Relaxed structures from a DFT study of the etch step (*Ge)3GeF + HCl(g) → (*Ge)2GeClF + *GeH (HCl breaking the Ge-Ge back bond) on Ge(111), with one H on each top Ge atom

They can include metastable forms, forms that only their symmetry keeps from distorting, and reference structures, such as a clean host or a free molecule. Many lattices were held, and may come from another functional. Learned potentials proposed many of the starting structures, and made any amorphous part.

A slab (1 Cl, 1 F, 54 Ge and 18 H atoms), relaxed in r2SCAN+rVV10 with the first 27 atoms held:
74
Lattice="11.9997 0 0 -5.9999 10.3921 0 0 0 27.5" pbc="T T F"
H 0 0 6
H 4 0 6
H 8 0 6
H -2 3.464 6
H 2 3.464 6
H 6 3.464 6
H -4 6.928 6
H 0 6.928 6
H 4 6.928 6
Ge 0 0 7.541
Ge 4 0 7.541
Ge 8 0 7.541
Ge -2 3.464 7.541
Ge 2 3.464 7.541
Ge 6 3.464 7.541
Ge -4 6.928 7.541
Ge 0 6.928 7.541
Ge 4 6.928 7.541
Ge 0 2.309 8.358
Ge 4 2.309 8.358
Ge 8 2.309 8.358
Ge -2 5.773 8.358
Ge 2 5.773 8.358
Ge 6 5.773 8.358
Ge -4 9.237 8.358
Ge 0 9.237 8.358
Ge 4 9.237 8.358
Ge 0.008 2.308 10.793
Ge 4.005 2.307 10.793
Ge 8.008 2.311 10.794
Ge -1.995 5.777 10.794
Ge 2.003 5.776 10.797
Ge 6.007 5.773 10.796
Ge -3.994 9.24 10.794
Ge 0.001 9.24 10.796
Ge 4.001 9.239 10.797
Ge 2.008 1.155 11.619
Ge 6.008 1.157 11.613
Ge 10.009 1.156 11.613
Ge 0.006 4.617 11.609
Ge 4.006 4.617 11.607
Ge 8.009 4.619 11.617
Ge -1.995 8.084 11.618
Ge 2.002 8.085 11.623
Ge 6.006 8.084 11.608
Ge 2.014 1.154 14.063
Ge 6.011 1.156 14.056
Ge 10.008 1.157 14.054
Ge 0.01 4.619 14.05
Ge 4.01 4.58 14.054
Ge 8.013 4.622 14.06
Ge -1.993 8.085 14.062
Ge 1.974 8.101 14.076
Ge 6.038 8.103 14.055
Ge 4.014 6.921 14.717
Ge -1.986 3.465 14.847
Ge 0.009 0.012 14.856
Ge 4.015 0.001 14.853
Ge 8.012 0.015 14.859
Ge 2.001 3.461 14.854
Ge 6.021 3.461 14.855
Ge -3.986 6.926 14.858
Ge -0.004 6.917 14.859
H 0.012 0.001 16.403
H 4.019 0 16.401
H 8.014 0.031 16.402
H -1.982 3.462 16.396
H 2.01 3.462 16.402
H 6.012 3.458 16.402
H -3.99 6.93 16.406
H -0.012 6.904 16.402
F 4.069 6.884 16.522
H 2.935 7.554 17.649
Cl 2.035 8.094 18.416

A slab (1 Cl, 1 F, 54 Ge and 18 H atoms), relaxed in r2SCAN+rVV10 with the first 27 atoms held:
74
Lattice="11.9997 0 0 -5.9999 10.3921 0 0 0 27.5" pbc="T T F"
H 0 0 6
H 4 0 6
H 8 0 6
H -2 3.464 6
H 2 3.464 6
H 6 3.464 6
H -4 6.928 6
H 0 6.928 6
H 4 6.928 6
Ge 0 0 7.541
Ge 4 0 7.541
Ge 8 0 7.541
Ge -2 3.464 7.541
Ge 2 3.464 7.541
Ge 6 3.464 7.541
Ge -4 6.928 7.541
Ge 0 6.928 7.541
Ge 4 6.928 7.541
Ge 0 2.309 8.358
Ge 4 2.309 8.358
Ge 8 2.309 8.358
Ge -2 5.773 8.358
Ge 2 5.773 8.358
Ge 6 5.773 8.358
Ge -4 9.237 8.358
Ge 0 9.237 8.358
Ge 4 9.237 8.358
Ge 0.017 2.302 10.795
Ge 4.005 2.332 10.811
Ge 8.016 2.31 10.795
Ge -1.991 5.761 10.795
Ge 2.005 5.777 10.798
Ge 6.015 5.766 10.816
Ge -4.017 9.224 10.811
Ge 4.001 9.233 10.798
Ge -0.04 9.264 10.751
Ge 1.947 8.114 11.509
Ge 2.018 1.146 11.618
Ge 10.018 1.148 11.613
Ge 6.011 1.159 11.592
Ge 0.017 4.609 11.615
Ge 8.018 4.61 11.643
Ge -1.995 8.075 11.588
Ge 4.012 4.648 11.676
Ge 5.982 8.06 11.678
Ge 1.919 8.128 13.909
Ge 6.068 1.095 14.016
Ge -1.913 8.054 14.013
Ge 2.059 1.121 14.061
Ge 10.054 1.129 14.056
Ge 4.062 4.504 14.144
Ge 0.049 4.584 14.059
Ge 8.044 4.592 14.091
H 3.248 7.362 14.099
Ge 6.132 8.085 14.147
Ge 0.061 6.893 14.828
Ge -1.928 10.35 14.822
Ge 2.061 10.355 14.825
Ge 0.056 0.004 14.885
Ge -1.949 3.433 14.854
Ge 2.024 3.413 14.886
Ge 6.087 3.351 14.867
Ge -3.855 6.909 14.866
Ge 4.646 6.555 15.357
H 0.049 0.043 16.432
H 6.098 3.239 16.405
H -1.938 3.426 16.402
H 1.989 3.399 16.433
H -3.752 6.954 16.404
H 0.073 6.96 16.37
H -1.919 10.344 16.371
H 2.01 10.312 16.367
F 5.845 5.863 16.492
Cl 3.329 7.317 16.921

A slab (1 Cl, 1 F, 54 Ge and 18 H atoms), relaxed in r2SCAN+rVV10 with the first 27 atoms held:
74
Lattice="11.9997 0 0 -5.9999 10.3921 0 0 0 27.5" pbc="T T F"
H 0 0 6
H 4 0 6
H 8 0 6
H -2 3.464 6
H 2 3.464 6
H 6 3.464 6
H -4 6.928 6
H 0 6.928 6
H 4 6.928 6
Ge 0 0 7.541
Ge 4 0 7.541
Ge 8 0 7.541
Ge -2 3.464 7.541
Ge 2 3.464 7.541
Ge 6 3.464 7.541
Ge -4 6.928 7.541
Ge 0 6.928 7.541
Ge 4 6.928 7.541
Ge 0 2.309 8.358
Ge 4 2.309 8.358
Ge 8 2.309 8.358
Ge -2 5.773 8.358
Ge 2 5.773 8.358
Ge 6 5.773 8.358
Ge -4 9.237 8.358
Ge 0 9.237 8.358
Ge 4 9.237 8.358
Ge -0.008 2.304 10.796
Ge 3.994 2.298 10.789
Ge 7.999 2.304 10.796
Ge -2.006 5.77 10.795
Ge 1.99 5.766 10.796
Ge 5.994 5.768 10.797
Ge -4 9.235 10.795
Ge -0.008 9.234 10.794
Ge 3.996 9.235 10.8
Ge 9.997 1.149 11.63
Ge 1.994 1.151 11.613
Ge 5.996 1.151 11.61
Ge -0.008 4.612 11.617
Ge 3.993 4.607 11.604
Ge 7.995 4.612 11.615
Ge -2.003 8.076 11.619
Ge 1.994 8.077 11.613
Ge 5.999 8.079 11.616
Ge 5.993 1.142 14.049
Ge 3.99 4.568 14.049
Ge 9.994 1.142 14.076
Ge 1.991 1.151 14.053
Ge -0.017 4.611 14.061
Ge 7.989 4.61 14.058
Ge -2.01 8.08 14.062
Ge 1.963 8.091 14.062
Ge 6.024 8.096 14.066
Ge 3.996 6.908 14.716
Ge 5.999 3.446 14.849
Ge -2.007 10.39 14.844
Ge 0.002 0.005 14.867
Ge 1.98 3.454 14.855
Ge 9.986 3.454 14.855
Ge -0.017 6.916 14.859
Ge 8.002 6.913 14.858
Ge 1.988 10.391 14.862
H 0.038 0.002 16.41
H 3.999 0.002 16.393
H 5.994 3.443 16.396
H 1.998 3.451 16.402
H 9.991 3.463 16.404
H -3.994 6.916 16.405
H -0.01 6.921 16.407
H 1.965 10.388 16.405
F 4.001 6.846 16.52
H 4.025 8.191 17.623
Cl 4.03 9.246 18.383

A slab (1 Cl, 1 F, 54 Ge and 18 H atoms), relaxed in r2SCAN+rVV10 with the first 27 atoms held:
74
Lattice="11.9997 0 0 -5.9999 10.3921 0 0 0 27.5" pbc="T T F"
H 0 0 6
H 4 0 6
H 8 0 6
H -2 3.464 6
H 2 3.464 6
H 6 3.464 6
H -4 6.928 6
H 0 6.928 6
H 4 6.928 6
Ge 0 0 7.541
Ge 4 0 7.541
Ge 8 0 7.541
Ge -2 3.464 7.541
Ge 2 3.464 7.541
Ge 6 3.464 7.541
Ge -4 6.928 7.541
Ge 0 6.928 7.541
Ge 4 6.928 7.541
Ge 0 2.309 8.358
Ge 4 2.309 8.358
Ge 8 2.309 8.358
Ge -2 5.773 8.358
Ge 2 5.773 8.358
Ge 6 5.773 8.358
Ge -4 9.237 8.358
Ge 0 9.237 8.358
Ge 4 9.237 8.358
Ge 0.005 2.305 10.796
Ge 3.999 2.304 10.795
Ge 8.003 2.308 10.79
Ge -1.996 5.771 10.796
Ge 2.001 5.771 10.798
Ge 6 5.772 10.797
Ge -3.993 9.238 10.795
Ge -0.001 9.238 10.795
Ge 3.999 9.236 10.796
Ge 2.003 1.151 11.625
Ge 6.005 1.155 11.61
Ge 10.002 1.153 11.61
Ge 0.004 4.613 11.616
Ge 4.001 4.612 11.616
Ge 8.002 4.616 11.607
Ge -1.996 8.078 11.62
Ge 1.999 8.08 11.616
Ge 6.005 8.083 11.608
Ge 6.005 1.15 14.05
Ge 10.002 1.152 14.05
Ge 8.003 4.606 14.048
Ge 2.006 1.152 14.07
Ge 0.005 4.618 14.06
Ge 4.006 4.589 14.065
Ge -1.99 8.087 14.067
Ge 1.982 8.096 14.064
Ge 6.025 8.104 14.053
Ge -1.994 3.459 14.842
Ge -3.991 6.915 14.823
Ge 4.011 6.927 14.753
Ge 0.001 0.011 14.856
Ge 4.011 0.003 14.854
Ge 8.006 0.007 14.854
Ge 1.999 3.459 14.858
Ge 6.012 3.452 14.853
Ge 0.002 6.921 14.859
H 4.038 0.009 16.399
H 8.006 0.012 16.402
H 11.986 0.008 16.401
H 6.023 3.446 16.4
H 2.004 3.457 16.406
H 10.002 3.456 16.391
H 0.004 6.923 16.407
H 8.002 6.874 16.379
F 4.043 6.938 16.525
H -4.34 8.235 17.714
Cl -4.011 9.197 18.499

A slab (1 Cl, 1 F, 54 Ge and 18 H atoms), relaxed in r2SCAN+rVV10 with the first 27 atoms held:
74
Lattice="11.9997 0 0 -5.9999 10.3921 0 0 0 27.5" pbc="T T F"
H 0 0 6
H 4 0 6
H 8 0 6
H -2 3.464 6
H 2 3.464 6
H 6 3.464 6
H -4 6.928 6
H 0 6.928 6
H 4 6.928 6
Ge 0 0 7.541
Ge 4 0 7.541
Ge 8 0 7.541
Ge -2 3.464 7.541
Ge 2 3.464 7.541
Ge 6 3.464 7.541
Ge -4 6.928 7.541
Ge 0 6.928 7.541
Ge 4 6.928 7.541
Ge 0 2.309 8.358
Ge 4 2.309 8.358
Ge 8 2.309 8.358
Ge -2 5.773 8.358
Ge 2 5.773 8.358
Ge 6 5.773 8.358
Ge -4 9.237 8.358
Ge 0 9.237 8.358
Ge 4 9.237 8.358
Ge 0.003 2.31 10.795
Ge 4.002 2.305 10.793
Ge 8.001 2.309 10.793
Ge -1.999 5.774 10.794
Ge 1.999 5.776 10.796
Ge 6.002 5.775 10.798
Ge -3.997 9.239 10.796
Ge -0.004 9.243 10.792
Ge 4.005 9.239 10.798
Ge 2.003 1.155 11.618
Ge 6.004 1.156 11.62
Ge 10.002 1.156 11.612
Ge 0.002 4.618 11.614
Ge 4.002 4.615 11.607
Ge 8.003 4.617 11.61
Ge -1.997 8.082 11.614
Ge 1.999 8.088 11.606
Ge 6.006 8.083 11.625
Ge 1.995 1.157 14.061
Ge 5.995 1.156 14.065
Ge 10 1.157 14.052
Ge -0.001 4.623 14.057
Ge 4 4.582 14.053
Ge 8.002 4.62 14.051
Ge -2.002 8.088 14.057
Ge 1.966 8.106 14.052
Ge 6.032 8.103 14.078
Ge 3.992 6.924 14.713
Ge -1.999 3.464 14.844
Ge -0.004 0.017 14.864
Ge 3.995 0.002 14.853
Ge 8.001 0.013 14.855
Ge 1.992 3.463 14.855
Ge 6.012 3.463 14.854
Ge -3.983 6.918 14.858
Ge -0.008 6.928 14.853
H -0.003 0.032 16.408
H 8.007 0.002 16.403
H -1.998 3.462 16.393
H 2.004 3.463 16.402
H 6.007 3.468 16.402
H -3.968 6.908 16.402
H 0 6.933 16.4
H -2.003 10.39 16.401
F 3.934 6.89 16.516
H 5.092 7.548 17.635
Cl 5.997 8.074 18.404
